Relaxed structures: Imma BaAg2(011) on Pnnm PtGe2(010)

3 cells of BaAg2(011) on 5 of PtGe2(010), with [11-1] along [101]; the film is strained by +2.9% and −4.2% in the plane and +1.1% along its normal. The learned potential PET-MAD placed the film on the substrate, for up to three pairs of terminations. DFT then relaxed up to 6 Å on each side of the interface, with the rest of the substrate held and the rest of the film rigid, and the same atoms of each slab alone.

The interface (24 Ag, 12 Ba, 40 Ge and 20 Pt atoms), relaxed in r2SCAN+rVV10:
96
Lattice="2.9385 5.7588 0 -11.7541 5.7588 0 0 0 35.84" pbc="T T F"
Ge -8.813 4.778 6.742
Ge -5.875 4.778 6.742
Ge -2.936 4.778 6.742
Ge 0.002 4.778 6.742
Ge -8.813 10.537 6.742
Pt -4.405 2.918 7.612
Pt -1.467 2.918 7.612
Pt 1.472 2.918 7.612
Pt -7.344 8.677 7.612
Pt -4.405 8.677 7.612
Ge 0.007 0.987 8.297
Ge -8.809 6.746 8.297
Ge -5.87 6.746 8.297
Ge -2.932 6.746 8.297
Ge 0.007 6.746 8.297
Ge -7.341 3.84 9.881
Ge -4.403 3.84 9.881
Ge -1.464 3.839 9.881
Ge 1.474 3.839 9.881
Ge -7.341 9.598 9.881
Pt 0.002 0.007 10.634
Pt -8.813 5.766 10.634
Pt -5.875 5.766 10.634
Pt -2.936 5.766 10.634
Pt 0.002 5.766 10.634
Ge -1.465 1.896 11.445
Ge -10.281 7.654 11.445
Ge -7.342 7.655 11.445
Ge -4.404 7.654 11.445
Ge -1.465 7.654 11.445
Ge 0.051 4.797 12.941
Ge -8.856 4.782 12.975
Ge -5.825 4.806 12.952
Ge -2.939 4.851 12.951
Ge -8.863 10.509 12.951
Pt -4.318 2.896 13.736
Pt -1.452 2.948 13.676
Pt 1.415 2.806 13.804
Pt -7.427 8.617 13.758
Pt -4.362 8.734 13.758
Ge -5.851 6.813 14.396
Ge -0.068 0.921 14.497
Ge 0.036 6.722 14.501
Ge -2.917 6.81 14.502
Ge -8.872 6.683 14.592
Ge -1.494 3.96 15.938
Ge -4.243 3.861 16.048
Ge -7.269 4.108 16.104
Ge -7.428 9.44 16.12
Ge 1.389 3.683 16.209
Pt -5.464 5.884 16.619
Pt -9.121 5.671 16.846
Pt 0.009 5.735 16.838
Pt 2.769 5.655 16.778
Pt -2.733 5.951 16.796
Ge -1.446 1.966 17.308
Ge -7.285 7.24 17.525
Ge -4.296 7.823 17.65
Ge -1.345 7.781 17.69
Ge -10.535 7.441 17.911
Ag -0.29 3.671 19.094
Ba -5.346 4.877 19.546
Ba -8.424 9.556 19.459
Ag -8.491 5.814 19.685
Ag -2.793 7.29 19.87
Ba 0.526 6.796 20.147
Ag -5.216 8.692 20.165
Ag -2.172 4.755 20.736
Ag -10.741 7.163 20.707
Ag -6.942 7.099 21.802
Ag -4.003 3.195 22.147
Ag 2.241 5.373 22.35
Ba -9.322 4.884 23.03
Ag -9.099 8.38 23.036
Ba -0.555 3.146 23.14
Ba -3.631 6.931 23.082
Ag -6.118 4.672 23.18
Ag -0.235 6.533 23.332
Ba -3.959 3.268 25.581
Ba 1.918 5.188 25.581
Ba -6.898 7.108 25.581
Ag -7.23 3.639 25.691
Ag -1.353 5.559 25.691
Ag -10.169 7.479 25.691
Ag -0.71 2.973 26.712
Ag -9.525 4.893 26.712
Ag -3.648 6.812 26.712
Ag -5.543 5.112 27.99
Ag 0.335 7.032 27.99
Ag -8.481 8.952 27.99
Ag -4.975 2.475 28.629
Ag 0.902 4.394 28.629
Ag -7.913 6.314 28.629
Ba -2.327 4.811 29.092
Ba -11.143 6.73 29.092
Ba -5.266 8.65 29.092

The strained slab of Imma BaAg2(011) alone (24 Ag and 12 Ba atoms), relaxed in r2SCAN+rVV10:
36
Lattice="2.9385 5.7588 0 -11.7541 5.7588 0 0 0 22.4" pbc="T T F"
Ba -2.285 1.448 6.516
Ba -5.224 5.287 6.516
Ba -8.162 9.127 6.516
Ag 0.362 3.784 6.976
Ag -8.454 5.703 6.976
Ag -2.576 7.623 6.976
Ag -2.008 4.986 7.614
Ag -10.823 6.905 7.614
Ag -4.946 8.825 7.614
Ag -3.901 3.286 8.889
Ag 1.976 5.206 8.889
Ag -6.84 7.125 8.889
Ag -6.195 4.54 9.923
Ag -0.318 6.46 9.923
Ag -9.134 8.38 9.923
Ba -0.647 2.996 10.028
Ba -9.462 4.916 10.028
Ba -3.585 6.835 10.028
Ba -4.025 3.23 12.373
Ba 1.852 5.149 12.373
Ba -6.964 7.069 12.373
Ag -7.296 3.601 12.483
Ag -1.419 5.52 12.483
Ag -10.235 7.44 12.483
Ag -0.776 2.935 13.504
Ag -9.591 4.854 13.504
Ag -3.714 6.774 13.504
Ag -5.609 5.074 14.782
Ag 0.269 6.994 14.782
Ag -8.547 8.913 14.782
Ag 0.836 4.356 15.421
Ag -7.979 6.275 15.421
Ag -2.102 8.195 15.421
Ba -2.393 4.772 15.884
Ba -11.209 6.691 15.884
Ba -5.332 8.611 15.884
